Relaxed structures from a DFT study of these cases:
- the reaction Hf(NMe2)4 → Hf(NMe2)3* + NMe2* (Hf(NMe2)4 = tetrakis(dimethylamido)hafnium) at a full inhibitor layer of pyridine (bound by pyridine → pyridine*; 2.5 per nm²) on bare Ru(0001)
- tetrakis(dimethylamido)hafnium adsorbed on a full inhibitor layer of pyridine (bound by pyridine → pyridine*; 2.5 per nm²), less one molecule per cell, on bare Ru(0001)
- the reaction Hf(NMe2)4 → C8H23HfN4* + H* (by C-H scission; Hf(NMe2)4 = tetrakis(dimethylamido)hafnium) at a full inhibitor layer of pyridine (bound by pyridine → pyridine*; 2.5 per nm²), less one molecule per cell, on bare Ru(0001)
- tetrakis(dimethylamido)hafnium adsorbed on a full inhibitor layer of pyridine (bound by pyridine → pyridine*; 2.5 per nm²) on bare Ru(0001)
- the reaction Hf(NMe2)4 → C8H23HfN4* + H* (by C-H scission; Hf(NMe2)4 = tetrakis(dimethylamido)hafnium) at a full inhibitor layer of pyridine (bound by pyridine → pyridine*; 2.5 per nm²) on bare Ru(0001)

They can include metastable forms and reference structures, such as a clean host or a free molecule. Learned potentials proposed many of the starting structures, and made any amorphous part.

A slab (C15H15N3Ru100), relaxed in r2SCAN+rVV10 with the first 50 atoms held:
133
Lattice="13.485 0 0 -6.7425 11.6784 0 0 0 22.5" pbc="T T F"
Ru 0 1.557 6
Ru 2.697 1.557 6
Ru 5.394 1.557 6
Ru 8.091 1.557 6
Ru 10.788 1.557 6
Ru -1.349 3.893 6
Ru 1.348 3.893 6
Ru 4.045 3.893 6
Ru 6.742 3.893 6
Ru 9.439 3.893 6
Ru -2.697 6.229 6
Ru 0 6.229 6
Ru 2.697 6.229 6
Ru 5.394 6.229 6
Ru 8.091 6.229 6
Ru -4.046 8.564 6
Ru -1.349 8.564 6
Ru 1.348 8.564 6
Ru 4.045 8.564 6
Ru 6.742 8.564 6
Ru -5.394 10.9 6
Ru -2.697 10.9 6
Ru 0 10.9 6
Ru 2.697 10.9 6
Ru 5.394 10.9 6
Ru 1.348 0.779 8.126
Ru 4.045 0.779 8.126
Ru 6.742 0.779 8.126
Ru 9.439 0.779 8.126
Ru 12.136 0.779 8.126
Ru 0 3.114 8.126
Ru 2.697 3.114 8.126
Ru 5.394 3.114 8.126
Ru 8.091 3.114 8.126
Ru 10.788 3.114 8.126
Ru -1.349 5.45 8.126
Ru 1.348 5.45 8.126
Ru 4.045 5.45 8.126
Ru 6.742 5.45 8.126
Ru 9.439 5.45 8.126
Ru -2.697 7.786 8.126
Ru 0 7.786 8.126
Ru 2.697 7.786 8.126
Ru 5.394 7.786 8.126
Ru 8.091 7.786 8.126
Ru -4.046 10.121 8.126
Ru -1.349 10.121 8.126
Ru 1.348 10.121 8.126
Ru 4.045 10.121 8.126
Ru 6.742 10.121 8.126
Ru -0.006 1.551 10.239
Ru 2.703 1.552 10.236
Ru 10.788 1.564 10.236
Ru -1.36 3.879 10.243
Ru 1.356 3.892 10.237
Ru -2.714 6.225 10.235
Ru 0.009 6.225 10.219
Ru 5.392 6.222 10.249
Ru -4.046 8.571 10.245
Ru -1.354 8.566 10.242
Ru 4.048 8.56 10.238
Ru 6.748 8.56 10.245
Ru -2.691 10.896 10.249
Ru 5.396 1.558 10.257
Ru 8.091 1.557 10.252
Ru 4.05 3.893 10.268
Ru 6.743 3.889 10.26
Ru 9.449 3.887 10.262
Ru 2.701 6.225 10.252
Ru 8.081 6.225 10.254
Ru 1.35 8.57 10.251
Ru -5.39 10.886 10.258
Ru -0.001 10.902 10.262
Ru 2.691 10.89 10.253
Ru 5.391 10.887 10.271
Ru 1.354 0.778 12.267
Ru 4.053 0.819 12.293
Ru 6.747 0.776 12.302
Ru 9.432 0.812 12.288
Ru 12.15 0.767 12.279
Ru 0.012 3.051 12.331
Ru 2.734 3.091 12.295
Ru 5.412 3.115 12.309
Ru 8.094 3.11 12.307
Ru 1.326 5.414 12.332
Ru 4.051 5.406 12.31
Ru 6.733 5.406 12.3
Ru 9.398 5.431 12.285
Ru -1.388 5.455 12.315
Ru -2.685 7.774 12.304
Ru -0.007 7.78 12.266
Ru 5.404 7.762 12.324
Ru -1.304 10.127 12.31
Ru 1.313 10.145 12.324
Ru 6.754 10.174 12.29
Ru 10.791 3.082 12.407
Ru 2.64 7.762 12.361
Ru 8.098 7.77 12.374
Ru 4.044 10.144 12.363
Ru -4.062 10.185 12.425
C 3.864 7.17 14.349
C -1.76 3.545 14.44
C 0.737 3.711 14.408
N 0.758 5.101 14.362
C -0.499 5.706 14.383
C -4.196 7.458 14.416
N -2.871 7.891 14.386
N 5.054 7.875 14.396
C 2.508 9.205 14.41
C -2.668 9.253 14.355
C 4.951 9.257 14.429
C -0.444 2.924 14.494
C -1.728 5 14.468
C 2.578 7.776 14.505
C 8.175 8.33 14.513
H -1.63 9.565 14.541
C -5.045 9.76 14.495
C 3.724 9.969 14.514
H 3.964 6.101 14.577
C -3.7 10.218 14.563
H 1.693 3.259 14.674
H 9.156 6.419 14.713
H -0.503 6.759 14.667
H 1.569 9.698 14.679
H 5.859 9.766 14.727
H -5.812 10.445 14.84
H -0.355 1.911 14.875
H -2.574 5.535 14.871
H 1.763 7.181 14.895
H 7.248 7.954 14.931
H 3.701 10.965 14.939
H -3.445 11.199 14.944
H 10.924 3.056 14.995

A slab (C23H39HfN7Ru100), relaxed in r2SCAN+rVV10 with the first 50 atoms held:
170
Lattice="13.485 0 0 -6.7425 11.6784 0 0 0 27.5" pbc="T T F"
Ru 0 1.557 6
Ru 2.697 1.557 6
Ru 5.394 1.557 6
Ru 8.091 1.557 6
Ru 10.788 1.557 6
Ru -1.349 3.893 6
Ru 1.348 3.893 6
Ru 4.045 3.893 6
Ru 6.742 3.893 6
Ru 9.439 3.893 6
Ru -2.697 6.229 6
Ru 0 6.229 6
Ru 2.697 6.229 6
Ru 5.394 6.229 6
Ru 8.091 6.229 6
Ru -4.046 8.564 6
Ru -1.349 8.564 6
Ru 1.348 8.564 6
Ru 4.045 8.564 6
Ru 6.742 8.564 6
Ru -5.394 10.9 6
Ru -2.697 10.9 6
Ru 0 10.9 6
Ru 2.697 10.9 6
Ru 5.394 10.9 6
Ru 1.348 0.779 8.126
Ru 4.045 0.779 8.126
Ru 6.742 0.779 8.126
Ru 9.439 0.779 8.126
Ru 12.136 0.779 8.126
Ru 0 3.114 8.126
Ru 2.697 3.114 8.126
Ru 5.394 3.114 8.126
Ru 8.091 3.114 8.126
Ru 10.788 3.114 8.126
Ru -1.349 5.45 8.126
Ru 1.348 5.45 8.126
Ru 4.045 5.45 8.126
Ru 6.742 5.45 8.126
Ru 9.439 5.45 8.126
Ru -2.697 7.786 8.126
Ru 0 7.786 8.126
Ru 2.697 7.786 8.126
Ru 5.394 7.786 8.126
Ru 8.091 7.786 8.126
Ru -4.046 10.121 8.126
Ru -1.349 10.121 8.126
Ru 1.348 10.121 8.126
Ru 4.045 10.121 8.126
Ru 6.742 10.121 8.126
Ru -0.002 1.545 10.238
Ru 2.696 1.55 10.222
Ru 8.086 1.559 10.249
Ru 10.8 1.563 10.226
Ru -1.354 3.888 10.235
Ru 1.351 3.902 10.235
Ru 4.057 3.881 10.231
Ru 9.453 3.883 10.242
Ru -2.713 6.233 10.238
Ru 0.015 6.227 10.227
Ru 2.692 6.211 10.241
Ru 5.385 6.221 10.247
Ru -4.048 8.571 10.234
Ru -1.352 8.569 10.243
Ru 1.356 8.551 10.249
Ru 6.742 8.566 10.226
Ru -5.394 10.879 10.245
Ru 2.7 10.889 10.241
Ru 5.404 1.563 10.283
Ru 6.732 3.872 10.271
Ru 8.081 6.219 10.251
Ru 4.036 8.556 10.26
Ru -2.701 10.896 10.26
Ru -0.012 10.919 10.274
Ru 5.387 10.9 10.265
Ru 2.688 3.099 12.235
Ru 1.356 0.778 12.256
Ru 4.03 0.793 12.28
Ru 12.168 0.755 12.279
Ru 0.02 3.057 12.331
Ru 10.825 3.125 12.343
Ru 8.076 3.157 12.299
Ru 4.071 5.432 12.291
Ru 6.718 5.432 12.303
Ru 9.4 5.431 12.275
Ru -1.391 5.476 12.309
Ru 5.433 7.75 12.28
Ru -2.698 7.789 12.307
Ru 0.019 7.792 12.277
Ru -1.332 10.112 12.298
Ru 1.258 10.069 12.289
Ru 6.735 10.149 12.301
Ru 6.789 0.782 12.432
Ru 9.437 0.856 12.353
Ru 1.31 5.43 12.363
Ru 8.068 7.747 12.357
Ru 2.669 7.804 12.442
Ru 4.114 10.061 12.391
Ru -4.071 10.18 12.415
Ru 5.355 3.137 12.481
H 2.669 10.953 13.095
H 4.065 6.931 13.302
C 8.914 1.081 14.399
H 3.111 1.819 14.435
C -1.953 3.55 14.408
C 0.553 3.623 14.431
C -1.847 5.007 14.447
N 0.641 5.017 14.379
C -0.592 5.668 14.406
C 9.151 7.411 14.383
N -3.028 7.91 14.384
C 2.935 8.483 14.361
C -2.9 9.282 14.389
N 3.844 9.491 14.41
C -5.311 9.665 14.423
N 7.499 0.725 14.525
C -0.658 2.884 14.468
C 7.993 8.231 14.483
H 9.062 2.16 14.631
H 3.117 4.405 14.598
H -1.887 9.634 14.605
C -3.988 10.193 14.561
H 0.819 10.276 14.602
N 4.798 3.097 14.708
H 9.068 6.362 14.664
H -0.555 6.719 14.694
H 7.338 10.299 14.719
H 4.631 0.991 14.807
H -0.613 1.861 14.832
H 1.464 3.13 14.753
H -2.68 5.576 14.83
H 7.078 7.843 14.913
C 4.038 1.889 15.037
H 10.739 3.114 15.007
H 4.647 5.185 14.975
H -3.818 11.171 14.992
H 9.541 0.51 15.095
Hf 6.839 2.667 15.092
C 4.062 4.283 15.148
H 6.673 5.595 15.053
C 0.535 11.145 15.222
H 1.759 7.121 15.534
H 5.005 10.806 15.491
H -0.522 11.039 15.471
C 2.459 7.949 15.568
C 4.289 9.993 15.569
N 8.104 4.201 15.736
C 7.189 5.303 15.983
H 3.759 1.851 16.096
H 1.126 11.092 16.141
H 3.813 4.226 16.216
H 7.722 6.192 16.342
H 9.674 3.222 16.745
C 9.055 4.119 16.823
H 9.73 4.989 16.835
H 6.425 5.072 16.751
C 2.919 8.455 16.774
C 3.849 9.497 16.783
H 8.392 1.267 17.116
N 6.444 2.098 17.056
H 4.614 3.014 17.553
H 2.559 8.041 17.71
H 4.227 9.915 17.707
C 7.517 1.415 17.756
H 8.553 4.084 17.804
C 5.381 2.377 17.991
H 7.203 0.421 18.114
H 4.891 1.458 18.354
H 7.855 1.981 18.636
H 5.763 2.901 18.882

A slab (C23H39HfN7Ru100), relaxed in r2SCAN+rVV10 with the first 50 atoms held:
170
Lattice="13.485 0 0 -6.7425 11.6784 0 0 0 27.5" pbc="T T F"
Ru 0 1.557 6
Ru 2.697 1.557 6
Ru 5.394 1.557 6
Ru 8.091 1.557 6
Ru 10.788 1.557 6
Ru -1.349 3.893 6
Ru 1.348 3.893 6
Ru 4.045 3.893 6
Ru 6.742 3.893 6
Ru 9.439 3.893 6
Ru -2.697 6.229 6
Ru 0 6.229 6
Ru 2.697 6.229 6
Ru 5.394 6.229 6
Ru 8.091 6.229 6
Ru -4.046 8.564 6
Ru -1.349 8.564 6
Ru 1.348 8.564 6
Ru 4.045 8.564 6
Ru 6.742 8.564 6
Ru -5.394 10.9 6
Ru -2.697 10.9 6
Ru 0 10.9 6
Ru 2.697 10.9 6
Ru 5.394 10.9 6
Ru 1.348 0.779 8.126
Ru 4.045 0.779 8.126
Ru 6.742 0.779 8.126
Ru 9.439 0.779 8.126
Ru 12.136 0.779 8.126
Ru 0 3.114 8.126
Ru 2.697 3.114 8.126
Ru 5.394 3.114 8.126
Ru 8.091 3.114 8.126
Ru 10.788 3.114 8.126
Ru -1.349 5.45 8.126
Ru 1.348 5.45 8.126
Ru 4.045 5.45 8.126
Ru 6.742 5.45 8.126
Ru 9.439 5.45 8.126
Ru -2.697 7.786 8.126
Ru 0 7.786 8.126
Ru 2.697 7.786 8.126
Ru 5.394 7.786 8.126
Ru 8.091 7.786 8.126
Ru -4.046 10.121 8.126
Ru -1.349 10.121 8.126
Ru 1.348 10.121 8.126
Ru 4.045 10.121 8.126
Ru 6.742 10.121 8.126
Ru -0.001 1.545 10.237
Ru 2.704 1.549 10.232
Ru 8.085 1.552 10.242
Ru 10.799 1.557 10.226
Ru -1.348 3.892 10.236
Ru 1.352 3.901 10.249
Ru 4.053 3.889 10.243
Ru -2.711 6.236 10.24
Ru 0.013 6.22 10.237
Ru 2.686 6.224 10.242
Ru 5.389 6.222 10.228
Ru -4.048 8.571 10.233
Ru -1.354 8.563 10.239
Ru 6.738 8.571 10.225
Ru -5.397 10.884 10.248
Ru 2.698 10.884 10.244
Ru 5.398 1.566 10.277
Ru 6.74 3.863 10.27
Ru 9.447 3.882 10.255
Ru 8.083 6.228 10.261
Ru 1.347 8.556 10.252
Ru 4.042 8.561 10.254
Ru -2.697 10.9 10.259
Ru -0.008 10.913 10.268
Ru 5.383 10.892 10.268
Ru 1.376 0.779 12.265
Ru 4.041 0.802 12.296
Ru 9.436 0.836 12.333
Ru 12.175 0.757 12.274
Ru 0.018 3.048 12.339
Ru 2.711 3.083 12.267
Ru 8.068 3.136 12.311
Ru 10.812 3.13 12.34
Ru 6.729 5.441 12.278
Ru 9.395 5.431 12.279
Ru -1.394 5.48 12.323
Ru 4.024 5.478 12.257
Ru 2.663 7.745 12.284
Ru 5.381 7.742 12.26
Ru -2.707 7.791 12.316
Ru 0.026 7.797 12.282
Ru -1.326 10.119 12.295
Ru 1.282 10.052 12.293
Ru 6.749 10.148 12.311
Ru 6.768 0.748 12.443
Ru 1.344 5.439 12.407
Ru 8.049 7.753 12.369
Ru 4.118 10.029 12.435
Ru -4.045 10.182 12.385
Ru 5.365 3.194 12.492
H 2.694 10.912 13.126
C 8.858 1.136 14.338
C 0.414 3.529 14.436
C 11.39 3.563 14.432
N 0.553 4.919 14.356
C -0.646 5.624 14.419
C 9.098 7.364 14.375
N -3.099 7.909 14.393
C -3.029 9.287 14.41
C -5.465 9.564 14.419
N 7.497 0.622 14.481
H 8.872 2.246 14.478
C -0.831 2.848 14.47
C -1.925 5.013 14.463
C 7.904 8.13 14.504
C -4.159 10.147 14.539
N 5.015 3.66 14.621
H 9.05 6.311 14.646
H 3.383 7.932 14.639
N 4.27 9.803 14.601
H 6.308 5.339 14.728
H 4.587 5.746 14.698
H -0.553 6.668 14.712
H -2.04 9.68 14.651
H 7.167 10.171 14.723
H 1.343 10.265 14.671
H -0.814 1.828 14.837
H 3.373 2.354 14.782
H 1.291 2.997 14.778
H 2.966 4.099 14.757
H 5.135 11.655 14.782
H -2.722 5.626 14.854
H 7.006 7.691 14.926
H -4.046 11.143 14.945
H 10.578 3.162 15.036
H 9.535 0.714 15.092
C 3.681 3.346 15.122
C 5.319 5.014 15.086
H 4.679 0.357 15.23
Hf 6.714 2.481 15.2
C 0.736 11.03 15.19
C 3.784 8.733 15.261
H -0.277 10.644 15.26
C 4.759 10.809 15.35
H 3.658 3.363 16.222
H 5.299 5.064 16.188
H 1.148 11.147 16.203
C 4.675 0.532 16.316
H 7.665 5.572 16.276
N 7.94 3.496 16.495
H 3.651 0.831 16.597
C 3.78 8.633 16.641
N 5.642 1.542 16.673
H 9.309 5.09 16.712
C 4.79 10.786 16.733
H -1.869 11.246 16.812
C 8.243 4.859 16.861
H 8.502 1.542 17.086
H 9.836 2.711 17.068
H 3.368 7.742 17.1
C 8.762 2.588 17.279
H 5.199 11.636 17.266
C 4.293 9.675 17.403
H 8.026 5.045 17.925
C 5.583 1.834 18.087
H 6.266 2.644 18.341
H 4.568 2.138 18.391
H 8.618 2.757 18.357
H 4.303 9.624 18.484
H 5.845 0.955 18.697
